Relaxed crystal structures

La2Mo2O9 (P1), relaxed in r2SCAN:
{"group": "P1", "cell": {"a": 7.05, "b": 7.21, "c": 7.32, "alpha": 93.52, "beta": 90.48, "gamma": 88.61}, "sites": [["La", "1a", 0, 0, 0], ["La", "1a", 0.2241, 0.4192, 0.3034], ["La", "1a", 0.514, 0.2354, 0.8322], ["La", "1a", 0.7439, 0.7604, 0.581], ["Mo", "1a", 0.0463, 0.4176, 0.7728], ["Mo", "1a", 0.1915, 0.9127, 0.4743], ["Mo", "1a", 0.5293, 0.7877, 0.0214], ["Mo", "1a", 0.7018, 0.2968, 0.3609], ["O", "1a", 0.0479, 0.0058, 0.6551], ["O", "1a", 0.1965, 0.3298, 0.9676], ["O", "1a", 0.2128, 0.0706, 0.3014], ["O", "1a", 0.258, 0.351, 0.6272], ["O", "1a", 0.3655, 0.681, 0.1653], ["O", "1a", 0.3534, 0.9616, 0.9477], ["O", "1a", 0.4091, 0.8436, 0.5641], ["O", "1a", 0.5365, 0.2566, 0.1752], ["O", "1a", 0.58, 0.5976, 0.8575], ["O", "1a", 0.5675, 0.4996, 0.4458], ["O", "1a", 0.6663, 0.1197, 0.5117], ["O", "1a", 0.7175, 0.8384, 0.1841], ["O", "1a", 0.7034, 0.9434, 0.8522], ["O", "1a", 0.8563, 0.2845, 0.8595], ["O", "1a", 0.9134, 0.2705, 0.2248], ["O", "1a", 0.9072, 0.4337, 0.5471], ["O", "1a", 1.02, 0.6584, 0.8345], ["O", "1a", 1.0516, 0.7252, 0.3846]]}

VMoO5 (P4/n), relaxed in r2SCAN:
{"group": "P4/n", "origin": 2, "cell": {"a": 6.588, "c": 4.34}, "sites": [["V", "2c", 0.25, 0.25, 0.84], ["Mo", "2b", 0.25, 0.75, 0.5], ["O", "2c", 0.25, 0.25, 0.2075], ["O", "8g", 0.7109, 0.4652, 0.2649]]}

MoSiO5 (P4/n), relaxed in r2SCAN:
{"group": "P4/n", "origin": 2, "cell": {"a": 6.293, "c": 4.324}, "sites": [["Mo", "2c", 0.25, 0.25, 0.8029], ["Si", "2b", 0.25, 0.75, 0.5], ["O", "2c", 0.25, 0.25, 0.1946], ["O", "8g", 0.7207, 0.4578, 0.2836]]}

MoB2O6 (Pmn21), relaxed in r2SCAN:
{"group": "Pmn2_1", "cell": {"a": 14.381, "b": 3.83, "c": 4.327}, "sites": [["Mo", "2a", 0, 0.0997, 0.312], ["B", "4b", 0.209, 0.0589, 0.3095], ["O", "4b", 0.2189, 0.0383, -0.0045], ["O", "4b", 0.1265, 0.1799, 0.4227], ["O", "2a", 0, 0.6496, 0.3796], ["O", "2a", 0, 0.12, 0.923]]}

Mo2B2O9 (P21/c), relaxed in r2SCAN:
{"group": "P2_1/c", "cell": {"a": 3.873, "b": 4.205, "c": 20.464, "beta": 97.95}, "sites": [["Mo", "4e", 0.9849, 0.9037, 0.089], ["B", "4e", 0.3776, 0.1147, 0.2257], ["O", "2a", 0, 0, 0], ["O", "4e", 0.0132, 0.4998, 0.0876], ["O", "4e", 0.5405, 0.9708, 0.09], ["O", "4e", 0.1262, -0.0062, 0.1791], ["O", "4e", 0.4413, 0.4331, 0.2257]]}

Mo3B4O15 (Pm), relaxed in r2SCAN:
{"group": "Pm", "cell": {"a": 3.854, "b": 16.763, "c": 4.238, "beta": 90.18}, "sites": [["Mo", "1a", 0.1175, 0, 0], ["Mo", "2c", 0.8966, 0.3917, 0.4974], ["B", "2c", 0.4055, 0.1661, 0.2095], ["B", "2c", 0.6093, 0.2254, 0.7101], ["O", "1a", 0.1415, 0, 0.5998], ["O", "1a", 0.6694, 0, 0.0711], ["O", "2c", 0.1924, 0.1087, 0.0886], ["O", "2c", 0.4609, 0.1675, 0.5273], ["O", "2c", 0.5537, 0.2241, 0.0276], ["O", "2c", 0.8226, 0.2828, 0.5908], ["O", "2c", 0.8694, 0.3932, 0.0972], ["O", "2c", 0.3446, 0.3907, 0.5665], ["O", "1b", 0.8214, 0.5, 0.5922]]}

MoB2O6 (P2), relaxed in r2SCAN:
{"group": "P2", "cell": {"a": 3.853, "b": 4.3, "c": 13.928, "beta": 104.38}, "sites": [["Mo", "2e", 0.0411, 0.905, 0.1341], ["B", "2e", 0.511, 0.1154, 0.3418], ["B", "2e", 0.7649, 0.6156, 0.4193], ["O", "1a", 0, 0.0005, 0], ["O", "2e", 0.0643, 0.5113, 0.1323], ["O", "2e", 0.5942, 0.9758, 0.1351], ["O", "2e", 0.2365, 1.0007, 0.2689], ["O", "2e", 0.557, 0.4305, 0.348], ["O", "2e", 0.729, 0.9297, 0.4105], ["O", "1b", 0, 0.4899, 0.5]]}

Mo2B2O9 (Pm), relaxed in r2SCAN:
{"group": "Pm", "cell": {"a": 3.87, "b": 20.297, "c": 4.209, "beta": 90.28}, "sites": [["Mo", "1a", 0.1175, 0, 0], ["Mo", "2c", 0.909, 0.322, 0.501], ["Mo", "1b", 0.7517, 0.5, 0.6959], ["B", "2c", 0.4103, 0.1365, 0.2101], ["B", "2c", 0.6183, 0.1852, 0.711], ["O", "1a", 0.1433, 0, 0.5968], ["O", "1a", 0.6715, 0, 0.0686], ["O", "2c", 0.194, 0.0898, 0.0883], ["O", "2c", 0.4721, 0.1368, 0.5287], ["O", "2c", 0.5565, 0.1849, 0.0292], ["O", "2c", 0.8343, 0.232, 0.5912], ["O", "2c", 0.8788, 0.3235, 0.0975], ["O", "2c", 0.3549, 0.321, 0.5689], ["O", "2c", 0.8299, 0.4109, 0.5976], ["O", "1b", 0.7838, 0.5, 0.0996], ["O", "1b", 0.3063, 0.5, 0.6297]]}

Mo2B2O9 (C2), relaxed in r2SCAN:
{"group": "C2", "cell": {"a": 9.063, "b": 4.946, "c": 7.652, "beta": 92.52}, "sites": [["Mo", "4c", 0.6503, 0.988, 0.3021], ["B", "4c", -0.0215, 0.01, 0.1627], ["O", "2a", 0, 0.1315, 0], ["O", "4c", 0.8195, -0.0403, 0.1914], ["O", "4c", 0.0376, 0.1849, 0.3059], ["O", "4c", 0.0499, 0.7407, 0.181], ["O", "4c", 0.6758, 0.1085, 0.5084]]}
